Relaxed structures: R-3m Ca2PI(10-14) on Fm-3m MgO(100)

2 cells of Ca2PI(10-14) on 9 of MgO(100), with [20-2-1] along [011]; the film is strained by +3.5% and −0.1% in the plane and −0.6% along its normal. The learned potential PET-MAD placed the film on the substrate, for up to three pairs of terminations. DFT then relaxed up to 6 Å on each side of the interface, with the rest of the substrate held and the rest of the film rigid, and the same atoms of each slab alone.

The interface (24 Ca, 12 I, 81 Mg, 81 O and 12 P atoms), relaxed in r2SCAN+rVV10:
210
Lattice="8.8772 0 0 0 8.8772 0 0 0 50.4" pbc="T T F"
Mg 2.956 0 7.648
Mg 5.915 0 7.648
Mg 8.875 0 7.648
O 1.477 1.479 7.632
O 4.436 1.479 7.632
O 7.396 1.479 7.632
Mg 2.956 2.959 7.648
Mg 5.915 2.959 7.648
Mg 8.875 2.959 7.648
O 1.477 4.438 7.632
O 4.436 4.438 7.632
O 7.396 4.438 7.632
Mg 2.956 5.918 7.648
Mg 5.915 5.918 7.648
Mg 8.875 5.918 7.648
O 1.477 7.397 7.632
O 4.436 7.397 7.632
O 7.396 7.397 7.632
Mg 1.477 1.479 9.736
Mg 4.436 1.479 9.736
Mg 7.395 1.479 9.736
Mg 1.477 4.439 9.736
Mg 4.436 4.439 9.736
Mg 7.395 4.439 9.736
Mg 1.477 7.397 9.736
Mg 4.436 7.397 9.736
Mg 7.395 7.397 9.736
O 2.956 -0.001 9.755
O 5.915 -0.001 9.755
O 8.874 -0.001 9.755
O 2.956 2.958 9.755
O 5.915 2.958 9.755
O 8.874 2.958 9.755
O 2.956 5.918 9.755
O 5.915 5.918 9.755
O 8.874 5.918 9.755
Mg 2.957 0 11.831
Mg 5.916 0 11.831
Mg 8.875 0 11.831
O 1.478 1.479 11.848
O 4.437 1.479 11.848
O 7.396 1.479 11.848
Mg 2.957 2.959 11.831
Mg 5.916 2.959 11.831
Mg 8.875 2.959 11.831
O 1.478 4.438 11.848
O 4.437 4.438 11.848
O 7.396 4.438 11.848
Mg 2.957 5.918 11.831
Mg 5.916 5.918 11.831
Mg 8.875 5.918 11.831
O 1.478 7.397 11.848
O 4.437 7.397 11.848
O 7.396 7.397 11.848
O 0 0 13.931
O 2.959 0 13.931
O 5.918 0 13.931
Mg 1.48 1.48 13.931
Mg 4.439 1.48 13.931
Mg 7.398 1.48 13.931
O 0 2.959 13.931
O 2.959 2.959 13.931
O 5.918 2.959 13.931
Mg 1.48 4.439 13.931
Mg 4.439 4.439 13.931
Mg 7.398 4.439 13.931
O 0 5.918 13.931
O 2.959 5.918 13.931
O 5.918 5.918 13.931
Mg 1.48 7.398 13.931
Mg 4.439 7.398 13.931
Mg 7.398 7.398 13.931
Mg 0 0 16.023
Mg 2.959 0 16.023
Mg 5.918 0 16.023
O 1.48 1.48 16.023
O 4.439 1.48 16.023
O 7.398 1.48 16.023
Mg 0 2.959 16.023
Mg 2.959 2.959 16.023
Mg 5.918 2.959 16.023
O 1.48 4.439 16.023
O 4.439 4.439 16.023
O 7.398 4.439 16.023
Mg 0 5.918 16.023
Mg 2.959 5.918 16.023
Mg 5.918 5.918 16.023
O 1.48 7.398 16.023
O 4.439 7.398 16.023
O 7.398 7.398 16.023
O 0 0 18.115
O 2.959 0 18.115
O 5.918 0 18.115
Mg 1.48 1.48 18.115
Mg 4.439 1.48 18.115
Mg 7.398 1.48 18.115
O 0 2.959 18.115
O 2.959 2.959 18.115
O 5.918 2.959 18.115
Mg 1.48 4.439 18.115
Mg 4.439 4.439 18.115
Mg 7.398 4.439 18.115
O 0 5.918 18.115
O 2.959 5.918 18.115
O 5.918 5.918 18.115
Mg 1.48 7.398 18.115
Mg 4.439 7.398 18.115
Mg 7.398 7.398 18.115
Mg 2.95 0 20.216
Mg 5.93 0 20.222
Mg 8.876 0 20.223
O 1.473 1.47 20.224
O 4.434 1.467 20.216
O 7.409 1.471 20.226
Mg 5.927 2.948 20.208
Mg 0 2.95 20.22
Mg 2.951 2.951 20.208
O 1.472 4.439 20.217
O 4.436 4.439 20.2
O 7.408 4.439 20.214
Mg 0 5.927 20.22
Mg 2.951 5.927 20.208
Mg 5.927 5.93 20.209
O 1.473 7.407 20.225
O 4.434 7.41 20.216
O 7.409 7.406 20.226
Mg 4.446 4.439 22.247
O 5.932 0 22.334
Mg 1.457 1.471 22.343
Mg 4.442 1.471 22.304
O 0.009 2.938 22.347
O 2.945 2.936 22.279
O 5.923 2.943 22.264
Mg 1.466 4.44 22.309
Mg 7.405 4.44 22.294
O 0.009 5.941 22.349
O 2.945 5.942 22.281
O 5.923 5.936 22.266
Mg 1.457 7.406 22.343
Mg 4.442 7.407 22.306
O 0.019 0 22.418
O 2.925 0 22.373
Mg 7.42 1.468 22.369
Mg 7.421 7.409 22.371
Mg 3.004 3.001 24.309
Mg 5.897 2.985 24.31
O 4.447 4.438 24.279
O 7.34 4.438 24.322
Mg 3.003 5.876 24.314
Mg 5.897 5.892 24.314
Mg 5.901 0.001 24.43
O 4.442 1.505 24.388
O 1.53 4.438 24.354
O 4.442 7.374 24.39
Mg 3.003 0.002 24.466
O 7.354 1.522 24.535
Mg 8.842 3.039 24.504
Mg 8.842 5.837 24.516
O 7.354 7.357 24.543
O 1.545 1.557 24.745
Mg 8.822 0.003 24.825
O 1.545 7.324 24.751
Ca 1.656 2.125 27.143
Ca 1.657 6.787 27.146
P 8.802 4.457 27.327
I 4.306 0.02 27.506
P 8.751 0.018 27.518
I 4.298 4.46 27.492
Ca 6.956 6.683 27.648
Ca 6.956 2.233 27.653
Ca 8.569 4.46 30.198
Ca 8.55 0.019 30.298
I 2.263 2.239 30.473
P 6.72 2.245 30.472
I 2.264 6.68 30.475
P 6.719 6.673 30.471
Ca 4.875 0.02 30.716
Ca 4.873 4.459 30.703
Ca 6.493 2.238 33.295
Ca 6.493 6.676 33.295
I 0.213 0.021 33.532
P 4.652 0.022 33.532
I 0.213 4.46 33.532
P 4.652 4.461 33.532
Ca 2.809 2.244 33.766
Ca 2.809 6.682 33.766
Ca 4.426 0.018 36.361
Ca 4.426 4.457 36.361
P 2.584 2.242 36.598
I 7.023 2.241 36.598
P 2.584 6.68 36.598
I 7.023 6.679 36.598
Ca 0.742 0.024 36.833
Ca 0.742 4.463 36.833
Ca 2.37 2.24 39.451
Ca 2.37 6.679 39.451
P 0.533 0.024 39.645
I 4.951 0.023 39.607
P 0.533 4.463 39.645
I 4.951 4.461 39.607
Ca 7.568 2.242 39.866
Ca 7.568 6.681 39.866
Ca 0.28 0.024 42.46
Ca 0.28 4.463 42.46
P 7.302 2.245 42.683
P 7.302 6.683 42.683
Ca 5.579 0.024 42.75
I 2.926 2.243 42.797
Ca 5.579 4.463 42.75
I 2.926 6.681 42.797

The strained slab of R-3m Ca2PI(10-14) alone (24 Ca, 12 I and 12 P atoms), relaxed in r2SCAN+rVV10:
48
Lattice="8.8772 0 0 0 8.8772 0 0 0 28.8" pbc="T T F"
I 4.318 0.021 6.668
Ca 1.666 2.254 6.721
I 4.32 4.46 6.666
Ca 1.667 6.692 6.723
P 8.822 0.033 6.788
P 8.823 4.47 6.788
Ca 6.971 2.251 7.005
Ca 6.971 6.688 7.004
Ca 8.551 0.027 9.604
Ca 8.552 4.467 9.603
P 6.71 2.248 9.819
P 6.711 6.686 9.819
I 2.293 2.243 9.864
I 2.292 6.681 9.863
Ca 4.873 0.028 10.014
Ca 4.873 4.465 10.015
Ca 6.499 2.243 12.632
Ca 6.499 6.682 12.632
I 0.219 0.027 12.869
P 4.658 0.028 12.869
I 0.219 4.466 12.869
P 4.658 4.467 12.869
Ca 2.816 2.249 13.103
Ca 2.816 6.688 13.103
Ca 4.432 0.024 15.698
Ca 4.432 4.463 15.698
P 2.59 2.248 15.935
I 7.029 2.247 15.935
P 2.59 6.686 15.935
I 7.029 6.685 15.935
Ca 0.748 0.03 16.17
Ca 0.748 4.469 16.17
Ca 2.376 2.246 18.788
Ca 2.376 6.685 18.788
I 4.957 0.029 18.944
I 4.957 4.467 18.944
P 0.539 0.03 18.982
P 0.539 4.468 18.982
Ca 7.574 2.248 19.203
Ca 7.574 6.687 19.203
Ca 0.287 0.03 21.797
Ca 0.287 4.468 21.797
P 7.309 2.25 22.02
P 7.309 6.689 22.02
Ca 5.585 0.03 22.087
I 2.932 2.249 22.134
Ca 5.585 4.469 22.087
I 2.932 6.687 22.134
